Relaxed structures from a DFT study of an adlayer of Me-amd on Rh(111)

They can include metastable forms and reference structures, such as a clean host or a free molecule. Learned potentials proposed many of the starting structures, and made any amorphous part.

A slab (C24H54N12Rh100), relaxed in rev-vdW-DF2 with the first 50 atoms held:
190
Lattice="13.4753 0 0 -6.7377 11.67 0 0 0 25" pbc="T T F"
Rh 0 1.556 6
Rh 2.695 1.556 6
Rh 5.39 1.556 6
Rh 8.085 1.556 6
Rh 10.78 1.556 6
Rh -1.347 3.89 6
Rh 1.348 3.89 6
Rh 4.043 3.89 6
Rh 6.738 3.89 6
Rh 9.433 3.89 6
Rh -2.695 6.224 6
Rh 0 6.224 6
Rh 2.695 6.224 6
Rh 5.39 6.224 6
Rh 8.085 6.224 6
Rh -4.043 8.558 6
Rh -1.347 8.558 6
Rh 1.348 8.558 6
Rh 4.043 8.558 6
Rh 6.738 8.558 6
Rh -5.39 10.892 6
Rh -2.695 10.892 6
Rh 0 10.892 6
Rh 2.695 10.892 6
Rh 5.39 10.892 6
Rh 1.348 0.778 8.2
Rh 4.043 0.778 8.2
Rh 6.738 0.778 8.2
Rh 9.433 0.778 8.2
Rh 12.128 0.778 8.2
Rh 0 3.112 8.2
Rh 2.695 3.112 8.2
Rh 5.39 3.112 8.2
Rh 8.085 3.112 8.2
Rh 10.78 3.112 8.2
Rh -1.347 5.446 8.2
Rh 1.348 5.446 8.2
Rh 4.043 5.446 8.2
Rh 6.738 5.446 8.2
Rh 9.433 5.446 8.2
Rh -2.695 7.78 8.2
Rh 0 7.78 8.2
Rh 2.695 7.78 8.2
Rh 5.39 7.78 8.2
Rh 8.085 7.78 8.2
Rh -4.043 10.114 8.2
Rh -1.347 10.114 8.2
Rh 1.348 10.114 8.2
Rh 4.043 10.114 8.2
Rh 6.738 10.114 8.2
Rh 5.388 4.662 10.345
Rh -1.344 6.992 10.332
Rh -2.71 9.332 10.341
Rh 2.699 9.342 10.328
Rh 5.402 9.331 10.348
Rh 8.084 0.005 10.37
Rh 10.782 0.016 10.372
Rh 1.353 2.343 10.378
Rh 4.048 2.33 10.37
Rh 6.732 2.316 10.402
Rh 9.43 2.316 10.413
Rh 12.127 2.332 10.378
Rh 0 4.643 10.403
Rh -2.688 4.658 10.361
Rh 2.707 4.652 10.413
Rh 8.088 4.678 10.387
Rh 1.355 6.986 10.352
Rh 4.022 6.984 10.37
Rh 6.736 6.998 10.364
Rh 9.41 7.01 10.403
Rh -0.003 9.349 10.353
Rh 8.07 9.331 10.41
Rh -6.718 11.664 10.37
Rh -4.06 11.664 10.371
Rh -1.333 11.661 10.384
Rh 0.013 1.542 12.497
Rh 2.683 1.553 12.513
Rh 6.753 3.909 12.5
Rh 9.426 3.91 12.501
Rh -2.699 6.222 12.484
Rh 5.378 6.228 12.473
Rh -0.024 6.252 12.498
Rh -1.331 8.552 12.47
Rh 1.349 8.564 12.471
Rh 4.019 8.57 12.475
Rh -2.672 10.877 12.47
Rh 2.718 10.874 12.499
Rh 5.396 10.893 12.483
Rh 8.065 1.541 12.636
Rh 5.337 1.555 12.608
Rh -1.363 3.898 12.648
Rh 1.361 3.915 12.623
Rh 4.095 3.912 12.614
Rh 6.712 8.526 12.593
Rh -4.011 8.589 12.594
Rh 0.029 10.879 12.649
Rh 10.793 1.562 12.657
Rh 8.077 6.234 12.711
Rh 2.665 6.257 12.655
Rh -5.376 10.885 12.716
N 4.66 1.575 14.584
N 4.643 3.877 14.621
H 5.045 5.931 14.639
N 6.451 8.248 14.604
N -3.772 8.864 14.608
N 7.809 1.433 14.676
N 11.056 1.646 14.7
H 0.569 2.187 14.729
H 7.498 3.479 14.732
N -1.616 3.832 14.7
N 1.519 4.016 14.66
N 2.264 6.203 14.692
H 4.429 8.783 14.718
N 0.429 10.886 14.682
H -2.328 11.165 14.652
H -0.904 5.795 14.788
N 7.915 6.466 14.782
H -2.945 6.969 14.785
H -1.767 8.269 14.791
H 0.142 8.828 14.807
H 5.562 10.12 14.8
N -5.239 10.644 14.789
H 2.452 8.269 14.856
H 3.439 11.423 14.852
H 9.373 5.011 15.044
H -0.047 0.33 15.071
C 5.41 9.084 15.143
C -2.771 7.989 15.164
C 7.518 0.324 15.344
C 4.369 0.368 15.33
C 4.668 2.719 15.275
C 1.924 5.083 15.337
C 5.048 5.072 15.336
C 7.964 2.691 15.356
C 11.472 2.736 15.357
C 1.254 2.781 15.35
C 7.1 7.361 15.351
C -4.412 9.756 15.354
C 10.655 0.501 15.505
H 2.177 2.188 15.469
H 9.027 2.96 15.453
C -1.263 5.013 15.477
C 2.469 7.384 15.508
C 0.181 9.7 15.477
H 6.064 4.965 15.743
C 8.697 5.615 15.664
C -6.057 11.45 15.68
H 3.361 0.411 15.771
H 11.513 0.018 16.003
H -2.123 5.413 16.04
H 3.445 7.37 16.032
H -0.782 9.761 16.02
H 5.091 0.181 16.141
H -0.458 4.81 16.194
H 4.367 5.337 16.158
H 5.324 9.075 16.244
H 0.974 9.517 16.219
H 1.271 0.515 16.256
H 9.942 0.788 16.289
H 7.485 2.731 16.348
H 0.777 2.912 16.338
H 8.068 4.929 16.259
H 1.677 7.503 16.267
H -2.74 7.959 16.266
H 9.309 6.191 16.379
H 6.861 10.837 16.41
C 4.682 2.663 16.789
C 7.626 0.248 16.857
C 11.486 2.694 16.874
C 1.983 5.059 16.857
C 6.859 7.357 16.852
C -4.14 9.78 16.851
H -3.081 10.015 17.036
H 5.85 6.978 17.077
H 1.65 11.174 17.138
H 12.002 1.791 17.231
H 5.518 2.051 17.157
H 3.76 2.188 17.161
H 4.759 3.656 17.242
H 2.159 4.049 17.239
H 2.782 5.705 17.238
H 7.918 1.199 17.311
H 10.458 2.655 17.273
H -1.497 3.565 17.314
H 1.046 5.43 17.304
H 6.922 8.37 17.269
H -4.338 8.805 17.315
H -0.052 11.585 17.322
H 7.574 6.728 17.388
H -4.74 10.529 17.373

A slab (C24H54N12Rh100), relaxed in rev-vdW-DF2 with the first 50 atoms held:
190
Lattice="13.4753 0 0 -6.7377 11.67 0 0 0 25" pbc="T T F"
Rh 0 1.556 6
Rh 2.695 1.556 6
Rh 5.39 1.556 6
Rh 8.085 1.556 6
Rh 10.78 1.556 6
Rh -1.347 3.89 6
Rh 1.348 3.89 6
Rh 4.043 3.89 6
Rh 6.738 3.89 6
Rh 9.433 3.89 6
Rh -2.695 6.224 6
Rh 0 6.224 6
Rh 2.695 6.224 6
Rh 5.39 6.224 6
Rh 8.085 6.224 6
Rh -4.043 8.558 6
Rh -1.347 8.558 6
Rh 1.348 8.558 6
Rh 4.043 8.558 6
Rh 6.738 8.558 6
Rh -5.39 10.892 6
Rh -2.695 10.892 6
Rh 0 10.892 6
Rh 2.695 10.892 6
Rh 5.39 10.892 6
Rh 1.348 0.778 8.2
Rh 4.043 0.778 8.2
Rh 6.738 0.778 8.2
Rh 9.433 0.778 8.2
Rh 12.128 0.778 8.2
Rh 0 3.112 8.2
Rh 2.695 3.112 8.2
Rh 5.39 3.112 8.2
Rh 8.085 3.112 8.2
Rh 10.78 3.112 8.2
Rh -1.347 5.446 8.2
Rh 1.348 5.446 8.2
Rh 4.043 5.446 8.2
Rh 6.738 5.446 8.2
Rh 9.433 5.446 8.2
Rh -2.695 7.78 8.2
Rh 0 7.78 8.2
Rh 2.695 7.78 8.2
Rh 5.39 7.78 8.2
Rh 8.085 7.78 8.2
Rh -4.043 10.114 8.2
Rh -1.347 10.114 8.2
Rh 1.348 10.114 8.2
Rh 4.043 10.114 8.2
Rh 6.738 10.114 8.2
Rh 5.388 4.662 10.345
Rh -1.344 6.993 10.332
Rh -2.71 9.332 10.341
Rh 2.699 9.343 10.328
Rh 5.402 9.331 10.348
Rh 8.084 0.005 10.37
Rh 10.782 0.016 10.372
Rh 1.353 2.343 10.378
Rh 4.048 2.33 10.37
Rh 6.732 2.316 10.402
Rh 9.43 2.316 10.413
Rh 12.127 2.332 10.378
Rh 0 4.643 10.403
Rh -2.687 4.659 10.361
Rh 2.707 4.652 10.413
Rh 8.088 4.678 10.387
Rh 1.355 6.987 10.352
Rh 4.022 6.984 10.37
Rh 6.736 6.999 10.364
Rh 9.41 7.01 10.403
Rh -0.003 9.349 10.354
Rh 8.07 9.331 10.41
Rh -6.718 11.664 10.37
Rh -4.06 11.664 10.371
Rh -1.333 11.661 10.385
Rh 0.013 1.543 12.497
Rh 2.683 1.553 12.511
Rh 6.752 3.91 12.5
Rh 9.427 3.91 12.5
Rh -2.699 6.222 12.484
Rh 5.378 6.228 12.473
Rh -0.024 6.252 12.498
Rh -1.331 8.552 12.47
Rh 1.349 8.565 12.472
Rh 4.019 8.57 12.475
Rh -2.672 10.877 12.47
Rh 2.718 10.874 12.499
Rh 5.396 10.894 12.483
Rh 8.066 1.542 12.635
Rh 5.336 1.555 12.609
Rh -1.363 3.898 12.648
Rh 1.362 3.915 12.623
Rh 4.096 3.912 12.614
Rh 6.712 8.526 12.593
Rh -4.011 8.589 12.594
Rh 10.793 1.563 12.657
Rh 8.078 6.234 12.711
Rh 2.665 6.256 12.654
Rh -5.377 10.885 12.716
Rh 0.03 10.88 12.651
N 4.668 1.574 14.587
N 4.65 3.876 14.621
H 5.053 5.93 14.637
N 6.452 8.248 14.604
N -3.77 8.867 14.608
N 7.808 1.439 14.675
N 11.056 1.646 14.7
H 0.567 2.188 14.73
H 7.526 3.489 14.718
N -1.615 3.831 14.701
N 1.522 4.015 14.66
N 2.266 6.202 14.692
H 4.43 8.782 14.717
N 0.432 10.891 14.684
H -2.32 11.164 14.654
H -0.904 5.796 14.788
N 7.918 6.467 14.782
H -2.932 6.977 14.79
H -1.761 8.284 14.777
H 0.151 8.833 14.812
H 5.563 10.119 14.8
N -5.24 10.643 14.789
H 2.457 8.268 14.855
H 3.434 11.425 14.852
H 9.38 5.014 15.043
H -0.046 0.332 15.071
C 5.411 9.083 15.143
C -2.761 7.999 15.16
C 7.52 0.33 15.344
C 4.373 0.368 15.332
C 4.671 2.718 15.277
C 1.26 2.778 15.348
C 1.926 5.082 15.337
C 5.053 5.072 15.335
C 7.961 2.697 15.357
C 11.475 2.735 15.357
C 7.103 7.361 15.351
C -4.413 9.756 15.354
C 10.654 0.502 15.505
H 2.182 2.182 15.455
H 9.024 2.952 15.491
C -1.261 5.012 15.477
C 2.472 7.383 15.508
C 0.193 9.705 15.481
H 6.067 4.964 15.746
C 8.705 5.619 15.663
C -6.058 11.451 15.68
H 3.361 0.41 15.765
H 11.513 0.015 15.999
H -2.12 5.411 16.043
H 3.448 7.368 16.032
H -0.767 9.764 16.031
H 5.089 0.181 16.148
H -0.454 4.809 16.192
H 4.369 5.338 16.155
H 5.325 9.074 16.244
H 0.99 9.526 16.219
H 1.271 0.514 16.258
H 9.945 0.789 16.292
H 7.449 2.745 16.333
H 0.793 2.906 16.341
H 8.079 4.935 16.262
H 1.68 7.503 16.266
H -2.718 7.978 16.262
H 9.318 6.199 16.374
H 6.858 10.838 16.409
C 4.675 2.665 16.791
C 7.627 0.259 16.858
C 11.495 2.691 16.874
C 1.983 5.061 16.857
C 6.863 7.358 16.852
C -4.144 9.777 16.851
H -3.09 10.034 17.041
H 5.853 6.979 17.077
H 1.65 11.186 17.142
H 12.004 1.783 17.227
H 5.506 2.051 17.166
H 3.748 2.192 17.156
H 4.751 3.658 17.242
H 2.15 4.051 17.243
H 2.787 5.702 17.238
H 7.919 1.213 17.307
H 10.469 2.661 17.279
H -1.478 3.557 17.312
H 1.048 5.442 17.302
H 6.927 8.37 17.269
H -4.322 8.795 17.308
H -0.052 11.599 17.323
H 7.577 6.728 17.388
H -4.761 10.509 17.378

A slab (C24H54N12Rh100), relaxed in rev-vdW-DF2 with the first 50 atoms held:
190
Lattice="13.4753 0 0 -6.7377 11.67 0 0 0 25" pbc="T T F"
Rh 0 1.556 6
Rh 2.695 1.556 6
Rh 5.39 1.556 6
Rh 8.085 1.556 6
Rh 10.78 1.556 6
Rh -1.347 3.89 6
Rh 1.348 3.89 6
Rh 4.043 3.89 6
Rh 6.738 3.89 6
Rh 9.433 3.89 6
Rh -2.695 6.224 6
Rh 0 6.224 6
Rh 2.695 6.224 6
Rh 5.39 6.224 6
Rh 8.085 6.224 6
Rh -4.043 8.558 6
Rh -1.347 8.558 6
Rh 1.348 8.558 6
Rh 4.043 8.558 6
Rh 6.738 8.558 6
Rh -5.39 10.892 6
Rh -2.695 10.892 6
Rh 0 10.892 6
Rh 2.695 10.892 6
Rh 5.39 10.892 6
Rh 1.348 0.778 8.2
Rh 4.043 0.778 8.2
Rh 6.738 0.778 8.2
Rh 9.433 0.778 8.2
Rh 12.128 0.778 8.2
Rh 0 3.112 8.2
Rh 2.695 3.112 8.2
Rh 5.39 3.112 8.2
Rh 8.085 3.112 8.2
Rh 10.78 3.112 8.2
Rh -1.347 5.446 8.2
Rh 1.348 5.446 8.2
Rh 4.043 5.446 8.2
Rh 6.738 5.446 8.2
Rh 9.433 5.446 8.2
Rh -2.695 7.78 8.2
Rh 0 7.78 8.2
Rh 2.695 7.78 8.2
Rh 5.39 7.78 8.2
Rh 8.085 7.78 8.2
Rh -4.043 10.114 8.2
Rh -1.347 10.114 8.2
Rh 1.348 10.114 8.2
Rh 4.043 10.114 8.2
Rh 6.738 10.114 8.2
Rh 5.385 4.67 10.336
Rh -1.343 6.992 10.337
Rh -2.711 9.332 10.348
Rh 2.698 9.343 10.332
Rh 8.084 0.008 10.374
Rh 10.782 0.015 10.372
Rh -1.343 2.329 10.381
Rh 1.368 2.328 10.405
Rh 4.045 2.331 10.364
Rh 6.728 2.318 10.388
Rh 9.43 2.315 10.408
Rh 0.001 4.638 10.407
Rh -2.684 4.657 10.357
Rh 2.697 4.655 10.402
Rh 8.093 4.678 10.363
Rh 1.352 6.988 10.355
Rh 4.014 6.985 10.37
Rh 6.734 7.003 10.354
Rh 9.417 7.02 10.4
Rh -0.001 9.349 10.358
Rh 5.402 9.33 10.354
Rh 8.071 9.331 10.419
Rh -6.721 11.664 10.37
Rh -4.063 11.665 10.389
Rh -1.333 11.656 10.372
Rh 0.014 1.536 12.5
Rh 6.751 3.914 12.475
Rh 9.423 3.907 12.484
Rh -2.692 6.23 12.486
Rh 5.374 6.228 12.465
Rh -0.025 6.25 12.503
Rh -1.332 8.552 12.485
Rh 1.348 8.564 12.48
Rh 4.015 8.568 12.482
Rh -2.664 10.861 12.46
Rh 2.714 10.878 12.502
Rh 5.389 10.886 12.489
Rh 2.734 1.574 12.601
Rh 5.361 1.559 12.564
Rh 8.056 1.572 12.639
Rh 10.789 1.559 12.65
Rh 1.344 3.9 12.62
Rh 4.092 3.929 12.578
Rh 8.076 6.234 12.617
Rh 6.711 8.516 12.612
Rh -1.372 3.9 12.655
Rh 2.653 6.246 12.662
Rh -3.995 8.583 12.653
Rh -5.397 10.875 12.704
Rh 0.04 10.894 12.662
N 4.206 1.578 14.426
H -2.748 11.158 14.527
N 4.486 3.861 14.588
N 6.465 8.105 14.617
N 7.646 1.558 14.674
N 10.963 1.655 14.696
H 0.483 2.14 14.689
H 7.591 3.632 14.686
N -1.666 3.827 14.71
N 1.459 3.956 14.658
H 4.876 5.908 14.667
N 2.236 6.132 14.705
N 7.983 6.372 14.655
H -1.899 8.011 14.681
N -3.779 8.943 14.69
N 0.395 10.974 14.698
H -0.988 5.801 14.823
H -3.439 6.255 14.839
H 4.423 8.494 14.839
H 0.27 8.896 14.837
N -5.403 10.611 14.772
H 3.274 11.466 14.82
H 2.503 8.176 14.888
H 5.457 9.904 14.882
H 13.263 0.312 14.986
H 9.227 4.733 15.118
C 4.1 0.354 15.205
C 4.409 2.695 15.189
C 5.394 8.862 15.22
C 7.415 0.437 15.348
C 1.872 5.016 15.341
C 4.976 5.017 15.312
C 9.138 5.809 15.305
C 7.159 7.203 15.302
C 1.119 2.743 15.355
C 11.394 2.734 15.358
C 7.781 2.805 15.394
C -2.595 8.477 15.403
C -4.574 9.764 15.383
C 10.528 0.511 15.483
C -1.289 4.988 15.504
C 2.418 7.3 15.541
C 0.469 9.76 15.488
H 2.011 2.138 15.575
H 6.04 4.894 15.561
C -6.261 11.417 15.625
H 4.993 0.161 15.816
H 8.805 2.936 15.785
H 3.21 0.381 15.852
H -2.073 9.313 15.889
H 1.472 9.639 15.93
H 4.634 11.647 15.954
H -2.113 5.354 16.138
H 1.054 0.459 16.241
H 7.07 2.915 16.228
H -0.44 4.777 16.164
H 4.415 5.221 16.235
H 3.334 7.246 16.162
H 1.562 7.456 16.221
H -2.812 7.72 16.178
H 9.839 0.809 16.284
H 0.558 2.907 16.291
H 5.378 8.84 16.325
H -0.26 9.743 16.319
H 6.615 10.809 16.322
H 9.183 6.004 16.391
C 4.519 2.565 16.691
C 6.93 7.047 16.796
C 7.491 0.391 16.866
C 11.408 2.683 16.876
C 1.915 4.995 16.861
C -4.455 9.769 16.898
H 5.316 1.868 16.979
H 5.859 6.902 16.993
H 3.585 2.158 17.11
H 11.871 1.748 17.225
H 4.717 3.526 17.173
H 2.797 5.527 17.242
H 7.453 6.169 17.192
H -3.688 10.489 17.232
H 1.517 11.337 17.186
H 6.542 0.047 17.308
H 7.747 1.36 17.304
H 10.384 2.704 17.285
H -1.52 3.52 17.318
H 1.94 3.977 17.259
H 1.041 5.509 17.295
H -4.155 8.785 17.276
H 7.246 7.928 17.37
H -5.394 10.052 17.384

A slab (C24H54N12Rh100), relaxed in rev-vdW-DF2 with the first 50 atoms held:
190
Lattice="13.4753 0 0 -6.7377 11.67 0 0 0 25" pbc="T T F"
Rh 0 1.556 6
Rh 2.695 1.556 6
Rh 5.39 1.556 6
Rh 8.085 1.556 6
Rh 10.78 1.556 6
Rh -1.347 3.89 6
Rh 1.348 3.89 6
Rh 4.043 3.89 6
Rh 6.738 3.89 6
Rh 9.433 3.89 6
Rh -2.695 6.224 6
Rh 0 6.224 6
Rh 2.695 6.224 6
Rh 5.39 6.224 6
Rh 8.085 6.224 6
Rh -4.043 8.558 6
Rh -1.347 8.558 6
Rh 1.348 8.558 6
Rh 4.043 8.558 6
Rh 6.738 8.558 6
Rh -5.39 10.892 6
Rh -2.695 10.892 6
Rh 0 10.892 6
Rh 2.695 10.892 6
Rh 5.39 10.892 6
Rh 1.348 0.778 8.2
Rh 4.043 0.778 8.2
Rh 6.738 0.778 8.2
Rh 9.433 0.778 8.2
Rh 12.128 0.778 8.2
Rh 0 3.112 8.2
Rh 2.695 3.112 8.2
Rh 5.39 3.112 8.2
Rh 8.085 3.112 8.2
Rh 10.78 3.112 8.2
Rh -1.347 5.446 8.2
Rh 1.348 5.446 8.2
Rh 4.043 5.446 8.2
Rh 6.738 5.446 8.2
Rh 9.433 5.446 8.2
Rh -2.695 7.78 8.2
Rh 0 7.78 8.2
Rh 2.695 7.78 8.2
Rh 5.39 7.78 8.2
Rh 8.085 7.78 8.2
Rh -4.043 10.114 8.2
Rh -1.347 10.114 8.2
Rh 1.348 10.114 8.2
Rh 4.043 10.114 8.2
Rh 6.738 10.114 8.2
Rh 5.385 4.665 10.343
Rh -1.34 6.996 10.337
Rh 2.7 9.342 10.333
Rh 8.085 0.009 10.374
Rh 10.782 0.012 10.371
Rh 1.349 2.341 10.366
Rh 4.045 2.33 10.365
Rh 6.728 2.316 10.395
Rh 9.43 2.316 10.402
Rh 12.126 2.331 10.373
Rh 0.002 4.643 10.409
Rh -2.682 4.659 10.357
Rh 2.707 4.651 10.414
Rh 8.086 4.67 10.368
Rh -4.054 7.023 10.395
Rh 1.357 6.989 10.357
Rh 4.022 6.986 10.369
Rh 6.737 7.001 10.361
Rh -2.708 9.331 10.354
Rh 5.407 9.324 10.366
Rh 8.069 9.326 10.421
Rh 0.001 9.354 10.362
Rh -6.723 11.663 10.366
Rh -4.059 11.658 10.367
Rh -1.335 11.661 10.388
Rh 0.001 1.543 12.487
Rh 2.672 1.549 12.492
Rh 6.747 3.913 12.492
Rh 9.431 3.901 12.478
Rh -2.675 6.238 12.483
Rh 5.377 6.233 12.472
Rh -0.018 6.251 12.505
Rh -1.328 8.556 12.491
Rh 1.35 8.568 12.482
Rh 4.028 8.571 12.492
Rh -2.672 10.879 12.479
Rh 2.716 10.875 12.502
Rh 5.39 10.879 12.491
Rh 5.325 1.553 12.611
Rh 8.063 1.578 12.635
Rh 10.788 1.555 12.639
Rh 1.367 3.908 12.623
Rh 4.097 3.916 12.608
Rh 8.098 6.229 12.59
Rh -1.36 3.894 12.66
Rh 2.668 6.251 12.651
Rh 6.718 8.51 12.662
Rh -3.99 8.593 12.669
Rh -5.393 10.88 12.666
Rh 0.041 10.905 12.66
N 4.725 1.571 14.6
N 4.716 3.871 14.605
H 5.148 5.919 14.626
N 8.115 6.315 14.615
N 7.777 1.573 14.676
N 10.98 1.617 14.679
H 1.924 1.912 14.719
H 7.692 3.648 14.706
N -1.61 3.773 14.714
N 1.639 3.965 14.652
N 2.302 6.173 14.687
N 6.59 8.051 14.691
N -3.78 9.009 14.709
N -5.382 10.698 14.721
N 0.442 11.009 14.689
H -2.267 11.165 14.652
H -3.293 6.224 14.776
H -1.936 8.015 14.761
H 0.208 8.944 14.834
H 3.21 11.472 14.799
H -0.107 0.497 14.861
H 9.394 4.671 14.909
H -0.908 5.737 14.863
H 2.693 8.211 14.854
H 5.166 9.563 14.869
C 9.287 5.724 15.2
C 4.345 0.371 15.314
C 7.503 0.46 15.343
C 1.437 2.708 15.316
C 4.688 2.718 15.275
C 1.946 5.059 15.334
C 5.1 5.065 15.329
C 7.334 7.142 15.315
C 10.566 0.451 15.442
H 0.367 2.462 15.358
C 11.463 2.667 15.351
C 7.892 2.817 15.405
C -4.565 9.867 15.368
C -1.195 4.907 15.529
C 2.424 7.362 15.499
C -2.65 8.48 15.464
C 5.59 8.752 15.478
C 0.432 9.8 15.486
C -6.237 11.544 15.532
H 3.29 0.421 15.619
H 8.908 2.958 15.812
H 6.093 4.942 15.784
H 4.767 8.083 15.763
H 4.687 11.517 15.78
H 1.479 7.597 16.014
H -2.123 9.277 16.006
H 1.414 9.632 15.958
H 4.383 5.357 16.113
H 4.961 0.187 16.212
H 1.082 0.53 16.203
H 7.168 2.908 16.23
H -0.33 4.661 16.153
H -1.995 5.259 16.202
H -2.937 7.707 16.199
H 6.556 10.966 16.172
H 9.981 0.728 16.329
H 1.855 2.662 16.333
H 9.335 5.809 16.3
H 3.199 7.257 16.283
H -0.321 9.829 16.295
H 6.004 9.18 16.407
C 4.603 2.681 16.788
C 7.205 6.968 16.819
C 7.593 0.41 16.858
C 11.558 2.575 16.865
C 1.86 5.11 16.851
C -4.502 9.944 16.884
H 3.69 2.152 17.103
H 7.624 6.011 17.147
H 6.145 6.979 17.107
H 11.932 1.588 17.17
H 5.448 2.129 17.226
H 4.586 3.681 17.229
H 1.175 5.913 17.162
H -3.952 10.841 17.216
H 1.57 11.305 17.171
H 6.629 0.138 17.316
H 7.923 1.359 17.288
H 10.57 2.708 17.337
H -1.248 3.333 17.283
H 1.496 4.178 17.29
H 2.834 5.341 17.31
H -4.006 9.073 17.322
H -5.508 10.018 17.315
H 7.7 7.77 17.382

A slab (C28H63N14Rh100), relaxed in rev-vdW-DF2 with the first 50 atoms held:
205
Lattice="13.4753 0 0 -6.7377 11.67 0 0 0 25" pbc="T T F"
Rh 0 1.556 6
Rh 2.695 1.556 6
Rh 5.39 1.556 6
Rh 8.085 1.556 6
Rh 10.78 1.556 6
Rh -1.347 3.89 6
Rh 1.348 3.89 6
Rh 4.043 3.89 6
Rh 6.738 3.89 6
Rh 9.433 3.89 6
Rh -2.695 6.224 6
Rh 0 6.224 6
Rh 2.695 6.224 6
Rh 5.39 6.224 6
Rh 8.085 6.224 6
Rh -4.043 8.558 6
Rh -1.347 8.558 6
Rh 1.348 8.558 6
Rh 4.043 8.558 6
Rh 6.738 8.558 6
Rh -5.39 10.892 6
Rh -2.695 10.892 6
Rh 0 10.892 6
Rh 2.695 10.892 6
Rh 5.39 10.892 6
Rh 1.348 0.778 8.2
Rh 4.043 0.778 8.2
Rh 6.738 0.778 8.2
Rh 9.433 0.778 8.2
Rh 12.128 0.778 8.2
Rh 0 3.112 8.2
Rh 2.695 3.112 8.2
Rh 5.39 3.112 8.2
Rh 8.085 3.112 8.2
Rh 10.78 3.112 8.2
Rh -1.347 5.446 8.2
Rh 1.348 5.446 8.2
Rh 4.043 5.446 8.2
Rh 6.738 5.446 8.2
Rh 9.433 5.446 8.2
Rh -2.695 7.78 8.2
Rh 0 7.78 8.2
Rh 2.695 7.78 8.2
Rh 5.39 7.78 8.2
Rh 8.085 7.78 8.2
Rh -4.043 10.114 8.2
Rh -1.347 10.114 8.2
Rh 1.348 10.114 8.2
Rh 4.043 10.114 8.2
Rh 6.738 10.114 8.2
Rh 0.002 0.003 10.343
Rh 4.051 2.322 10.328
Rh 9.421 2.34 10.334
Rh 5.404 4.662 10.347
Rh 4.048 6.993 10.344
Rh 2.696 9.343 10.348
Rh 10.774 0.007 10.361
Rh 1.33 2.344 10.355
Rh 6.753 2.31 10.427
Rh 12.096 2.351 10.409
Rh -2.682 4.666 10.366
Rh 0.016 4.66 10.425
Rh 2.698 4.659 10.355
Rh 8.048 4.674 10.442
Rh -1.318 7.013 10.386
Rh 1.363 6.988 10.396
Rh 6.749 7.007 10.378
Rh 9.426 6.996 10.364
Rh -2.698 9.328 10.356
Rh 0.006 9.336 10.367
Rh 5.41 9.335 10.36
Rh 8.066 9.353 10.425
Rh -4.064 11.657 10.362
Rh -1.329 11.658 10.372
Rh 1.346 11.657 10.4
Rh -0.005 1.585 12.471
Rh 2.658 1.562 12.454
Rh 4.055 3.88 12.454
Rh 9.442 3.923 12.479
Rh -2.686 6.241 12.472
Rh 5.423 6.21 12.478
Rh 4.061 8.546 12.461
Rh -4.046 8.574 12.504
Rh 1.375 8.553 12.484
Rh -2.74 10.882 12.472
Rh 5.396 10.881 12.462
Rh 5.334 1.529 12.552
Rh 8.121 1.539 12.57
Rh 10.741 1.605 12.573
Rh 1.412 3.892 12.648
Rh 2.738 6.216 12.577
Rh 0.013 6.251 12.622
Rh -1.357 8.597 12.58
Rh 2.708 10.843 12.608
Rh 6.67 3.841 12.716
Rh -1.324 3.932 12.706
Rh 8.121 6.232 12.688
Rh 6.751 8.535 12.71
Rh -0.016 10.891 12.666
Rh -5.417 10.904 12.798
H -0.444 1.293 14.426
N 9.438 1.535 14.406
H 5.533 11.331 14.357
N 4.801 1.572 14.521
H -2.561 11.221 14.532
H 9.328 3.619 14.577
N 3.135 5.899 14.564
H -2.574 7.114 14.552
H 4.192 7.664 14.558
N -1.529 8.875 14.594
N 2.875 10.932 14.646
N 5.92 3.582 14.729
N 2.019 3.878 14.653
N 0 6.236 14.671
N 8.399 6.627 14.726
H 0.888 8.11 14.653
N -0.188 10.747 14.721
H 1.287 1.953 14.839
N -1.14 4.221 14.766
N 6.762 8.271 14.766
H 2.75 8.899 14.836
C 13.055 0.27 14.899
H 2.908 0.718 14.881
H 10.036 5.339 14.869
H 5.139 9.533 14.921
N -5.877 11.317 14.879
C 3.969 0.515 15.042
H 7.301 0.976 15.025
H 11.349 2.436 15.041
C 8.988 2.72 15.121
H 7.894 2.752 15.135
H 6.719 5.437 15.11
C 9.676 0.451 15.2
C -2.408 7.948 15.247
C 5.251 2.556 15.282
C 2.652 4.876 15.263
C 3.929 6.87 15.269
C -0.898 9.786 15.316
C -0.572 5.268 15.372
C 0.657 7.312 15.376
C 7.601 7.463 15.405
C 1.644 2.758 15.483
C 9.283 5.793 15.524
H -3.372 8.434 15.473
C 2.756 9.768 15.491
C 6.973 0.127 15.618
H 4.878 6.455 15.625
C 5.844 9.033 15.588
C -1.676 3.217 15.652
C 6.335 4.591 15.673
H 1.601 7 15.826
H 12.608 0.389 15.899
H 8.738 4.992 16.041
H 1.803 9.778 16.046
H 4.122 0.303 16.11
H 2.497 2.366 16.058
H 3.407 7.33 16.129
C -5.356 11.038 16.115
H 9.355 2.797 16.153
H 0.852 3.016 16.202
H -1.974 7.511 16.162
H 0.038 7.742 16.168
H 3.568 9.659 16.223
H 6.356 9.789 16.196
H 6.158 0.45 16.271
H -0.904 2.746 16.287
H 11.042 3.632 16.337
H 5.512 4.93 16.316
H -3.661 6.357 16.302
H 5.28 8.397 16.286
N -4.473 10.098 16.316
H 1.034 11.465 16.293
H 7.121 4.227 16.362
C 10.009 0.613 16.671
H 10.74 1.415 16.823
C 5.126 2.516 16.795
C 2.766 4.93 16.777
C -0.93 9.766 16.831
C -0.63 5.328 16.889
C 7.583 7.387 16.918
H 0.405 1.13 17.052
H 3.765 5.241 17.105
H 3.703 11.361 17.076
H 4.547 1.661 17.153
H 6.132 2.461 17.244
H 4.657 3.416 17.199
H -1.678 5.367 17.227
H 2.074 5.694 17.166
H 7.073 6.466 17.247
H -1.385 8.86 17.234
H 0.091 9.844 17.235
H -1.495 10.617 17.233
C 0.928 0.209 17.315
H 9.127 0.863 17.283
H 2.516 3.986 17.265
H -0.187 4.431 17.347
H -0.113 6.199 17.298
H 8.597 7.352 17.328
H 7.079 8.24 17.375
H -3.419 8.986 17.734
C -4.045 9.888 17.682
H 1.814 0.491 17.905
H -6.461 11.299 17.992
H -3.436 10.721 18.096
H -4.88 9.739 18.396
